Relaxed structures: P-62m CaAgP(10-10) on F-43m AlAs(111)A

2 cells of CaAgP(10-10) on 4 of AlAs(111)A, with [1-21-3] along [10-1]; the film is strained by −0.9% and −4.0% in the plane and +2.1% along its normal. The learned potential PET-MAD placed the film on the substrate, for up to three pairs of terminations. DFT then relaxed up to 6 Å on each side of the interface, with the rest of the substrate held and the rest of the film rigid, and the same atoms of each slab alone.

The interface (24 Ag, 28 Al, 28 As, 24 Ca and 24 P atoms), relaxed in r2SCAN+rVV10:
128
Lattice="8.0146 0 0 4.0073 6.9409 0 0 0 60.48" pbc="T T F"
Al 8.012 4.636 7.284
As 4.006 2.316 8.048
As 8.014 2.434 8.281
As 6.105 5.73 8.284
As 9.919 5.732 8.283
Al 8.009 0.007 8.785
Al 4.006 0.179 9.171
Al 2.153 3.388 9.167
Al 5.858 3.384 9.167
As 0 0 11.363
As 4.008 0.005 11.595
As 2.009 3.467 11.593
As 6.006 3.466 11.593
Al 2.004 1.157 12.342
Al 6.011 1.157 12.342
Al 4.007 4.627 12.342
Al 8.015 4.627 12.342
As 2.004 1.157 14.796
As 6.011 1.157 14.796
As 4.007 4.627 14.796
As 8.015 4.627 14.796
Al 4.007 2.314 15.614
Al 8.015 2.314 15.614
Al 6.011 5.784 15.614
Al 10.018 5.784 15.614
As 4.007 2.314 18.068
As 8.015 2.314 18.068
As 6.011 5.784 18.068
As 10.018 5.784 18.068
Al 0 0 18.886
Al 4.007 0 18.886
Al 2.004 3.47 18.886
Al 6.011 3.47 18.886
As 0 0 21.34
As 4.007 0 21.34
As 2.004 3.47 21.34
As 6.011 3.47 21.34
Al 2.004 1.157 22.158
Al 6.011 1.157 22.158
Al 4.007 4.627 22.158
Al 8.015 4.627 22.158
As 2.009 1.136 24.583
As 6.071 1.126 24.625
As 4.028 4.628 24.583
As 8.052 4.611 24.653
Al 4.036 2.295 25.29
Al 6.026 5.776 25.442
Al 8.058 2.286 25.503
Al 10.072 5.768 25.503
As 4.023 2.303 27.697
As 5.687 5.971 27.807
Al 9.959 3.525 28.029
As 7.885 2.279 28.05
As 10.022 5.945 28.054
Al 5.905 3.703 28.536
Al 7.772 6.906 28.527
Ag 1.384 1.39 30.003
Ag 3.484 5.038 30.024
P 3.529 0.28 30.832
Ca 6.306 0.978 30.785
P 5.525 3.735 30.838
Ca 8.309 4.445 30.902
Ca 3.287 2.717 32.212
Ca 5.322 6.175 32.267
P 8.515 1.994 32.591
P 10.536 5.491 32.59
Ag 6.348 3.237 33.214
Ag 8.374 6.744 33.208
Ca 6.999 0.572 34.7
Ag 1.996 1.15 34.722
P 4.506 2.013 34.738
Ca 9.009 4.039 34.691
Ag 3.999 4.616 34.722
P 6.529 5.476 34.75
Ag 6.294 3.296 36.276
Ag 8.297 6.767 36.276
P 8.531 2.002 36.77
P 10.535 5.473 36.77
Ca 3.291 2.718 37.247
Ca 5.295 6.188 37.247
Ca 6.296 0.983 38.361
Ca 8.3 4.453 38.361
P 3.521 0.265 38.839
P 5.524 3.735 38.839
Ag 1.286 1.558 39.329
Ag 3.29 5.029 39.329
P 7.529 0.269 40.899
Ca 4.006 2.293 40.901
Ag 7.022 2.873 40.896
P 9.532 3.74 40.899
Ca 6.009 5.764 40.901
Ag 9.026 6.343 40.896
Ag 1.285 1.561 42.467
Ag 3.288 5.031 42.467
P 3.522 0.267 42.961
P 5.526 3.737 42.961
Ca 6.296 0.982 43.438
Ca 8.3 4.453 43.438
Ca 3.291 2.718 44.551
Ca 5.295 6.189 44.551
P 8.53 2 45.029
P 10.534 5.47 45.029
Ag 6.295 3.293 45.52
Ag 8.299 6.764 45.52
Ca 7.011 0.558 47.091
Ag 2.013 1.137 47.087
P 4.523 2.004 47.09
Ca 9.015 4.029 47.091
Ag 4.017 4.608 47.087
P 6.527 5.475 47.09
Ag 6.294 3.296 48.657
Ag 8.297 6.767 48.657
P 8.534 1.995 49.127
P 10.538 5.465 49.127
Ca 3.279 2.719 49.624
Ca 5.282 6.189 49.624
Ca 6.325 0.958 50.702
Ca 8.329 4.428 50.702
P 3.51 0.271 51.283
P 5.514 3.741 51.283
Ag 1.29 1.552 51.71
Ag 3.294 5.022 51.71
Ag 7.17 2.787 53.078
Ag 9.174 6.258 53.078
Ca 3.957 2.327 53.219
Ca 5.96 5.797 53.219
P 7.538 0.261 53.257
P 9.542 3.732 53.257

The strained slab of P-62m CaAgP(10-10) alone (24 Ag, 24 Ca and 24 P atoms), relaxed in r2SCAN+rVV10:
72
Lattice="8.0146 0 0 4.0073 6.9409 0 0 0 36" pbc="T T F"
Ag 1.518 1.424 6.55
Ag 3.52 4.893 6.55
P 3.617 0.21 6.866
P 5.62 3.68 6.866
Ca 6.262 0.994 7.071
Ca 8.266 4.465 7.071
Ca 3.398 2.649 8.437
Ca 5.402 6.12 8.436
P 8.519 2.012 8.811
P 10.522 5.482 8.811
Ag 6.334 3.261 9.348
Ag 8.338 6.732 9.348
Ca 7.01 0.561 10.883
Ag 2.013 1.135 10.94
Ca 9.013 4.031 10.883
Ag 4.017 4.606 10.94
P 4.537 1.996 10.955
P 6.54 5.466 10.955
Ag 6.298 3.29 12.471
Ag 8.302 6.761 12.471
P 8.535 1.996 12.965
P 10.539 5.467 12.965
Ca 3.295 2.712 13.442
Ca 5.299 6.182 13.442
Ca 6.301 0.977 14.556
Ca 8.304 4.447 14.556
P 3.525 0.259 15.034
P 5.529 3.729 15.034
Ag 1.29 1.552 15.524
Ag 3.294 5.023 15.524
P 7.533 0.263 17.094
Ca 4.01 2.288 17.096
Ag 7.026 2.867 17.091
P 9.536 3.734 17.094
Ca 6.013 5.758 17.096
Ag 9.03 6.337 17.091
Ag 1.289 1.555 18.661
Ag 3.292 5.026 18.661
P 3.526 0.261 19.156
P 5.53 3.732 19.156
Ca 6.301 0.977 19.633
Ca 8.304 4.447 19.633
Ca 3.295 2.712 20.746
Ca 5.299 6.183 20.746
P 8.534 1.994 21.224
P 10.538 5.464 21.224
Ag 6.299 3.288 21.714
Ag 8.303 6.758 21.714
Ca 7.015 0.552 23.286
Ag 2.017 1.132 23.281
P 4.527 1.998 23.285
Ca 9.019 4.023 23.286
Ag 4.021 4.602 23.281
P 6.531 5.469 23.285
Ag 6.298 3.29 24.852
Ag 8.302 6.761 24.852
P 8.538 1.989 25.321
P 10.542 5.459 25.321
Ca 3.283 2.713 25.819
Ca 5.286 6.183 25.819
Ca 6.33 0.952 26.897
Ca 8.333 4.423 26.897
P 3.514 0.265 27.478
P 5.518 3.735 27.478
Ag 1.295 1.546 27.905
Ag 3.298 5.016 27.905
Ag 7.175 2.781 29.273
Ag 9.178 6.252 29.273
Ca 3.961 2.321 29.413
Ca 5.965 5.791 29.413
P 7.543 0.255 29.452
P 9.546 3.726 29.452

The interface (24 Ag, 28 Al, 28 As, 24 Ca and 24 P atoms), relaxed in r2SCAN+rVV10:
128
Lattice="8.0146 0 0 4.0073 6.9409 0 0 0 60.48" pbc="T T F"
Al 8.012 4.636 7.225
As 4.006 2.316 7.989
As 8.014 2.434 8.222
As 6.105 5.73 8.225
As 9.919 5.732 8.224
Al 8.009 0.007 8.726
Al 4.006 0.179 9.111
Al 2.153 3.388 9.108
Al 5.858 3.384 9.108
As 0 0 11.304
As 4.008 0.005 11.536
As 2.009 3.467 11.534
As 6.006 3.466 11.534
Al 2.004 1.157 12.283
Al 6.011 1.157 12.283
Al 4.007 4.627 12.283
Al 8.015 4.627 12.283
As 2.004 1.157 14.737
As 6.011 1.157 14.737
As 4.007 4.627 14.737
As 8.015 4.627 14.737
Al 4.007 2.314 15.555
Al 8.015 2.314 15.555
Al 6.011 5.784 15.555
Al 10.018 5.784 15.555
As 4.007 2.314 18.009
As 8.015 2.314 18.009
As 6.011 5.784 18.009
As 10.018 5.784 18.009
Al 0 0 18.827
Al 4.007 0 18.827
Al 2.004 3.47 18.827
Al 6.011 3.47 18.827
As 0 0 21.281
As 4.007 0 21.281
As 2.004 3.47 21.281
As 6.011 3.47 21.281
Al 2.004 1.157 22.099
Al 6.011 1.157 22.099
Al 4.007 4.627 22.099
Al 8.015 4.627 22.099
As 6.011 1.129 24.531
As 3.995 4.62 24.53
As 2.025 1.164 24.551
As 8.03 4.633 24.578
Al 8.003 2.287 25.345
Al 5.983 5.781 25.346
Al 4.045 2.319 25.354
Al 10.053 5.787 25.443
As 8.037 2.017 27.796
As 4.075 2.317 27.847
As 5.775 5.932 27.795
Al 6.236 3.586 27.899
As 10.194 5.849 27.88
Al 9.875 3.483 28.392
Al 7.983 6.747 28.385
Ca 6.265 1.155 30.177
Ca 4.194 4.748 30.191
Ag 7.328 4.151 30.519
Ag 1.385 0.727 30.554
P 9.82 3.297 30.726
P 7.821 6.738 30.718
Ag 3.582 1.991 32.004
Ag 9.558 5.446 32.042
P 5.767 3.253 32.349
P 11.777 6.728 32.354
Ca 8.501 2.519 33.005
Ca 6.496 5.989 33.002
Ca 5.534 0.809 33.989
Ca 3.532 4.275 33.987
P 2.77 1.524 34.541
P 8.781 4.996 34.549
Ag 0.513 0.22 35.019
Ag 6.52 3.688 35.02
P 6.764 1.511 36.564
Ag 4.254 2.378 36.56
Ca 9.252 2.957 36.565
P 4.76 4.981 36.564
Ag 10.265 5.848 36.56
Ca 7.249 6.428 36.565
Ag 0.52 0.219 38.131
Ag 6.531 3.689 38.131
P 2.757 1.513 38.625
P 8.768 4.983 38.625
Ca 5.532 0.797 39.102
Ca 3.528 4.268 39.102
Ca 8.537 2.532 40.216
Ca 6.534 6.003 40.216
P 5.762 3.251 40.694
P 11.773 6.721 40.694
Ag 3.527 1.957 41.184
Ag 9.538 5.427 41.184
Ag 1.249 0.642 42.751
Ca 6.247 1.222 42.756
P 9.77 3.246 42.754
Ag 7.26 4.113 42.751
Ca 4.243 4.692 42.756
P 7.766 6.716 42.754
Ag 3.526 1.954 44.322
Ag 9.537 5.425 44.322
P 5.763 3.248 44.816
P 11.774 6.719 44.816
Ca 8.537 2.533 45.293
Ca 6.534 6.003 45.293
Ca 5.532 0.797 46.406
Ca 3.528 4.268 46.406
P 2.756 1.515 46.884
P 8.767 4.986 46.884
Ag 0.521 0.222 47.374
Ag 6.532 3.692 47.374
P 6.779 1.518 48.874
Ag 4.252 2.372 48.914
P 4.775 4.989 48.874
Ag 10.262 5.843 48.914
Ca 9.248 2.947 48.961
Ca 7.245 6.418 48.961
Ag 0.55 0.238 50.489
Ag 6.561 3.709 50.489
P 2.739 1.507 51.016
P 8.75 4.977 51.016
Ca 5.637 0.864 51.402
Ca 3.634 4.335 51.402
Ca 8.5 2.52 52.757
Ca 6.497 5.99 52.757
P 5.862 3.311 52.987
P 11.873 6.781 52.987
Ag 3.766 2.092 53.297
Ag 9.777 5.562 53.297

The strained slab of P-62m CaAgP(10-10) alone (24 Ag, 24 Ca and 24 P atoms), relaxed in r2SCAN+rVV10:
72
Lattice="8.0146 0 0 4.0073 6.9409 0 0 0 36" pbc="T T F"
Ca 6.206 1.188 6.579
P 9.826 3.277 6.571
Ca 4.223 4.669 6.581
P 7.799 6.734 6.554
Ag 1.426 0.751 6.753
Ag 7.446 4.207 6.753
Ag 3.546 1.964 8.111
Ag 9.556 5.435 8.111
P 5.756 3.238 8.513
P 11.764 6.713 8.513
Ca 8.571 2.553 9.094
Ca 6.566 6.022 9.09
Ca 5.533 0.798 10.174
Ca 3.529 4.269 10.171
P 2.773 1.519 10.685
P 8.784 4.99 10.685
Ag 0.539 0.228 11.167
Ag 6.549 3.7 11.167
P 6.77 1.507 12.714
Ag 4.26 2.374 12.711
Ca 9.258 2.954 12.716
P 4.766 4.978 12.714
Ag 10.271 5.845 12.711
Ca 7.254 6.424 12.716
Ag 0.526 0.215 14.281
Ag 6.537 3.686 14.281
P 2.763 1.509 14.776
P 8.774 4.98 14.776
Ca 5.538 0.794 15.253
Ca 3.534 4.264 15.253
Ca 8.543 2.529 16.366
Ca 6.539 5.999 16.366
P 5.768 3.247 16.844
P 11.778 6.717 16.844
Ag 3.533 1.953 17.334
Ag 9.544 5.424 17.334
Ag 1.254 0.639 18.901
Ca 6.252 1.218 18.906
P 9.775 3.242 18.905
Ag 7.265 4.109 18.901
Ca 4.249 4.689 18.906
P 7.772 6.713 18.905
Ag 3.531 1.951 20.472
Ag 9.542 5.421 20.472
P 5.769 3.245 20.966
P 11.78 6.715 20.966
Ca 8.543 2.529 21.443
Ca 6.54 6 21.443
Ca 5.537 0.793 22.557
Ca 3.534 4.264 22.557
P 2.762 1.512 23.035
P 8.773 4.982 23.035
Ag 0.527 0.218 23.525
Ag 6.538 3.689 23.525
P 6.785 1.515 25.024
P 4.781 4.985 25.024
Ag 4.257 2.369 25.065
Ca 9.254 2.944 25.112
Ag 10.268 5.839 25.065
Ca 7.251 6.414 25.112
Ag 0.556 0.235 26.639
Ag 6.567 3.705 26.639
P 2.745 1.503 27.167
P 8.756 4.973 27.167
Ca 5.643 0.861 27.552
Ca 3.64 4.331 27.552
Ca 8.506 2.517 28.908
Ca 6.503 5.987 28.908
P 5.867 3.307 29.138
P 11.879 6.777 29.138
Ag 3.771 2.088 29.447
Ag 9.782 5.559 29.447

The interface (24 Ag, 28 Al, 28 As, 24 Ca and 24 P atoms), relaxed in r2SCAN+rVV10:
128
Lattice="8.0146 0 0 4.0073 6.9409 0 0 0 60.48" pbc="T T F"
Al 8.012 4.636 7
As 4.006 2.316 7.764
As 8.014 2.434 7.997
As 6.105 5.73 8
As 9.919 5.732 7.999
Al 8.009 0.007 8.501
Al 4.006 0.179 8.887
Al 2.153 3.388 8.883
Al 5.858 3.384 8.883
As 0 0 11.079
As 4.008 0.005 11.311
As 2.009 3.467 11.309
As 6.006 3.466 11.309
Al 2.004 1.157 12.059
Al 6.011 1.157 12.059
Al 4.007 4.627 12.059
Al 8.015 4.627 12.059
As 2.004 1.157 14.513
As 6.011 1.157 14.513
As 4.007 4.627 14.513
As 8.015 4.627 14.513
Al 4.007 2.314 15.331
Al 8.015 2.314 15.331
Al 6.011 5.784 15.331
Al 10.018 5.784 15.331
As 4.007 2.314 17.785
As 8.015 2.314 17.785
As 6.011 5.784 17.785
As 10.018 5.784 17.785
Al 0 0 18.602
Al 4.007 0 18.602
Al 2.004 3.47 18.602
Al 6.011 3.47 18.602
As 0 0 21.056
As 4.007 0 21.056
As 2.004 3.47 21.056
As 6.011 3.47 21.056
Al 2.004 1.157 21.874
Al 6.011 1.157 21.874
Al 4.007 4.627 21.874
Al 8.015 4.627 21.874
As 6.071 1.149 24.294
As 2.039 1.175 24.343
As 4.036 4.676 24.294
As 7.94 4.581 24.375
Al 4.077 2.349 25.015
Al 9.986 5.759 25.046
Al 8.066 2.247 25.283
Al 5.983 5.858 25.282
Al 6.443 3.717 27.34
As 4.238 2.438 27.41
As 10.221 5.889 27.371
As 8.215 2.215 27.863
As 6.034 6.004 27.859
Al 4.297 0.06 28.284
Al 2.209 3.673 28.284
Ca 11.507 6.623 29.742
Ca 5.302 3.034 30.046
P 4.726 0.365 30.587
P 2.703 3.878 30.586
Ag 8.53 2.627 30.942
Ag 6.558 6.036 30.951
P 0.687 0.375 32.421
P 6.688 3.836 32.449
Ag 6.244 1.229 32.528
Ca 3.15 1.796 32.493
Ag 4.21 4.76 32.525
Ca 9.183 5.277 32.496
Ag 8.472 2.551 34.065
Ag 6.466 6.024 34.065
P 4.706 0.379 34.556
P 2.702 3.85 34.556
Ca 5.475 3.138 35.004
Ca 11.494 6.613 35.012
Ca 2.476 1.402 36.122
Ca 8.487 4.873 36.122
P 7.715 2.121 36.6
P 5.711 5.591 36.6
Ag 5.48 0.827 37.09
Ag 3.476 4.298 37.09
Ca 0.185 0.092 38.662
P 3.708 2.116 38.66
Ag 9.212 2.983 38.657
Ca 6.196 3.562 38.662
P 9.719 5.587 38.66
Ag 7.209 6.454 38.657
Ag 5.478 0.824 40.228
Ag 3.475 4.295 40.228
P 7.716 2.118 40.722
P 5.712 5.589 40.722
Ca 2.476 1.403 41.199
Ca 8.487 4.873 41.199
Ca 5.481 3.138 42.312
Ca 11.492 6.608 42.312
P 4.709 0.386 42.791
P 2.706 3.856 42.791
Ag 8.486 2.562 43.281
Ag 6.482 6.033 43.281
Ag 6.207 1.248 44.848
Ag 4.203 4.718 44.848
P 0.703 0.381 44.851
Ca 3.191 1.827 44.852
P 6.713 3.851 44.851
Ca 9.201 5.298 44.852
Ag 8.484 2.559 46.418
Ag 6.48 6.03 46.418
P 4.71 0.383 46.912
P 2.707 3.853 46.912
Ca 5.481 3.138 47.389
Ca 11.492 6.609 47.389
Ca 2.476 1.402 48.503
Ca 8.487 4.873 48.503
P 7.719 2.118 48.942
P 5.716 5.589 48.942
Ag 5.482 0.823 49.458
Ag 3.478 4.293 49.458
Ca 0.21 0.094 51.045
Ag 9.224 2.983 50.996
Ca 6.221 3.565 51.045
Ag 7.221 6.454 50.996
P 3.706 2.11 51.083
P 9.716 5.58 51.083
Ag 5.657 0.925 52.464
Ag 3.653 4.396 52.464
P 7.779 2.152 53.046
P 5.775 5.623 53.046
Ca 2.312 1.311 53.521
Ca 8.323 4.781 53.521

The strained slab of P-62m CaAgP(10-10) alone (24 Ag, 24 Ca and 24 P atoms), relaxed in r2SCAN+rVV10:
72
Lattice="8.0146 0 0 4.0073 6.9409 0 0 0 38.4" pbc="T T F"
Ca 5.298 3.034 7.438
Ca 11.309 6.504 7.438
P 4.765 0.412 7.908
P 2.762 3.883 7.908
Ag 8.643 2.652 8.505
Ag 6.639 6.122 8.505
P 0.674 0.364 9.854
Ca 3.194 1.819 9.912
P 6.685 3.834 9.854
Ca 9.205 5.29 9.912
Ag 6.192 1.237 9.962
Ag 4.189 4.707 9.962
Ag 8.458 2.543 11.504
Ag 6.454 6.014 11.504
P 4.696 0.372 12.003
P 2.692 3.842 12.003
Ca 5.468 3.133 12.454
Ca 11.479 6.603 12.454
Ca 2.465 1.395 13.561
Ca 8.476 4.866 13.561
P 7.705 2.114 14.039
P 5.701 5.584 14.039
Ag 5.47 0.82 14.529
Ag 3.466 4.29 14.529
Ca 0.175 0.085 16.101
P 3.698 2.109 16.1
Ag 9.202 2.976 16.096
Ca 6.186 3.555 16.101
P 9.709 5.58 16.1
Ag 7.199 6.446 16.096
Ag 5.468 0.817 17.667
Ag 3.465 4.288 17.667
P 7.706 2.111 18.161
P 5.702 5.582 18.161
Ca 2.466 1.396 18.638
Ca 8.476 4.866 18.638
Ca 5.471 3.131 19.752
Ca 11.482 6.601 19.752
P 4.699 0.378 20.23
P 2.695 3.849 20.23
Ag 8.475 2.555 20.72
Ag 6.471 6.026 20.72
P 0.692 0.374 22.29
Ag 6.197 1.241 22.287
Ca 3.18 1.82 22.292
P 6.703 3.844 22.29
Ag 4.193 4.711 22.287
Ca 9.191 5.291 22.292
Ag 8.474 2.552 23.857
Ag 6.47 6.023 23.857
P 4.7 0.376 24.352
P 2.697 3.846 24.352
Ca 5.471 3.131 24.829
Ca 11.482 6.601 24.829
Ca 2.465 1.395 25.942
Ca 8.476 4.866 25.942
P 7.709 2.111 26.381
P 5.705 5.582 26.381
Ag 5.472 0.816 26.897
Ag 3.468 4.286 26.897
Ag 9.214 2.976 28.436
Ag 7.21 6.447 28.436
Ca 0.199 0.087 28.485
P 3.695 2.103 28.522
Ca 6.21 3.558 28.485
P 9.706 5.573 28.522
Ag 5.646 0.918 29.903
Ag 3.643 4.389 29.903
P 7.768 2.145 30.485
P 5.765 5.616 30.485
Ca 2.302 1.304 30.96
Ca 8.313 4.774 30.96
